Relaxed surfaces of Hf7N8 (P-1)

Miller indices refer to the conventional cell with roughly a = 5.5 Å, b = 5.5 Å, c = 6.4 Å, alpha = 90.0°, beta = 73.1°, gamma = 80.3°. A slab's termination, or an adsorbate's site, needn't be the most stable one. Unless it was free, the lattice is the bulk crystal's, which may come from another functional.

A (212) slab (28 Hf and 32 N atoms), relaxed in RPBE:
60
Lattice="7.1853 0 0 -1.4071 11.5091 0 0 0 22.0242" pbc="T T F"
N 4.342 8.641 7.389
N 1.468 10.053 7.54
N 4.179 1.378 7.626
N 1.649 2.939 7.612
Hf 3.775 3.511 7.617
N 5.776 4.481 7.626
N 2.94 5.759 7.597
N 0.055 7.166 7.596
Hf 2.071 0.756 7.699
Hf 0.737 4.932 7.696
Hf 2.246 7.942 7.728
Hf 3.686 10.834 7.697
N -1.378 11.339 7.659
Hf 5.053 6.526 7.776
Hf -0.714 9.295 7.754
N 3.666 3.599 9.702
N 2.174 0.702 9.813
N 0.778 5.017 9.797
N 2.169 7.879 9.823
N -0.601 9.349 9.835
Hf 1.568 10.062 9.843
N 3.634 10.847 9.798
Hf 7.156 0.019 9.91
Hf 4.372 1.499 9.935
N 6.513 2.122 9.92
Hf 1.453 2.855 9.912
Hf 5.82 4.207 9.949
Hf 2.957 5.732 9.927
N 5.071 6.411 9.863
Hf -0.004 7.186 9.945
Hf 2.259 0.675 12.114
Hf 0.826 5.017 12.079
Hf 5.051 6.472 12.097
Hf 2.188 7.997 12.075
Hf -0.631 9.349 12.112
N 1.494 10.081 12.105
Hf 3.635 10.704 12.09
N 4.373 1.357 12.226
Hf 6.44 2.141 12.182
N 1.423 2.854 12.189
N 5.838 4.324 12.201
N 2.936 5.793 12.161
N 0.044 7.186 12.227
N -1.352 11.501 12.211
N 4.342 8.604 12.322
Hf 2.954 5.678 14.248
Hf 4.322 1.369 14.327
Hf 1.536 2.908 14.27
Hf 5.761 4.261 14.296
Hf 0.085 7.271 14.328
Hf -1.249 11.447 14.325
N 2.2 0.864 14.365
N 0.767 5.038 14.428
N 5.067 6.444 14.427
N 2.232 7.723 14.398
Hf 4.232 8.693 14.407
N -0.827 9.264 14.412
N 3.829 10.825 14.398
N 6.539 2.15 14.484
N 3.665 3.562 14.635

A (11-2) slab with N added as an adsorbate (28 Hf and 33 N atoms), relaxed in RPBE with the first 30 atoms held:
61
Lattice="7.1834 0 0 -1.4297 11.5273 0 0 0 22.0189" pbc="T T F"
N -0.677 9.369 6.162
N 2.162 0.723 6.324
N 6.453 2.121 6.315
N 3.616 3.432 6.34
N 0.539 4.965 6.341
N 3.629 10.776 6.337
Hf 4.343 1.409 6.384
Hf 1.466 2.955 6.422
Hf 5.613 4.421 6.434
N 5.184 6.557 6.404
N 2.156 8.083 6.416
Hf 0.102 7.224 6.468
Hf 4.325 8.577 6.499
Hf 1.416 10.083 6.527
Hf -1.403 11.448 6.5
N 4.333 1.418 8.463
N 1.431 2.858 8.543
N 5.734 4.345 8.546
N 0.019 0.051 8.583
Hf 0.832 5.029 8.561
Hf 5.032 6.497 8.648
N 0.032 7.133 8.551
N 4.285 8.616 8.583
N 1.514 10.121 8.604
Hf 2.171 0.714 8.697
Hf 6.441 2.189 8.682
Hf 3.559 3.615 8.665
N 2.91 5.767 8.706
Hf 2.125 7.871 8.683
Hf 3.684 10.8 8.698
Hf 1.504 2.915 10.829
N 0.711 5.034 10.804
Hf 4.351 8.593 10.846
Hf 1.464 10.082 10.811
Hf 5.703 11.514 10.813
N 2.112 0.666 10.916
N 6.532 2.18 10.937
Hf 5.774 4.314 10.882
Hf 0.054 7.182 10.874
N 3.615 10.745 10.922
N 3.6 3.651 10.962
Hf 2.82 5.776 10.993
N 5.086 6.453 10.99
N 2.175 7.944 11.005
N -0.705 9.378 11.047
Hf 2.198 0.689 12.99
Hf 6.516 2.225 13.021
Hf 3.556 3.463 13.04
Hf 3.604 10.875 13.006
N 1.476 2.703 13.102
N 5.618 4.236 13.124
N 2.976 5.738 13.093
N 4.376 8.75 13.138
Hf -0.721 9.389 13.129
N 0.004 0.031 13.17
Hf 5.163 6.388 13.207
N -0.013 7.371 13.182
Hf 2.177 7.852 13.216
N 1.475 10.056 13.198
N 4.301 1.419 13.348
N 3.31 6.366 14.357
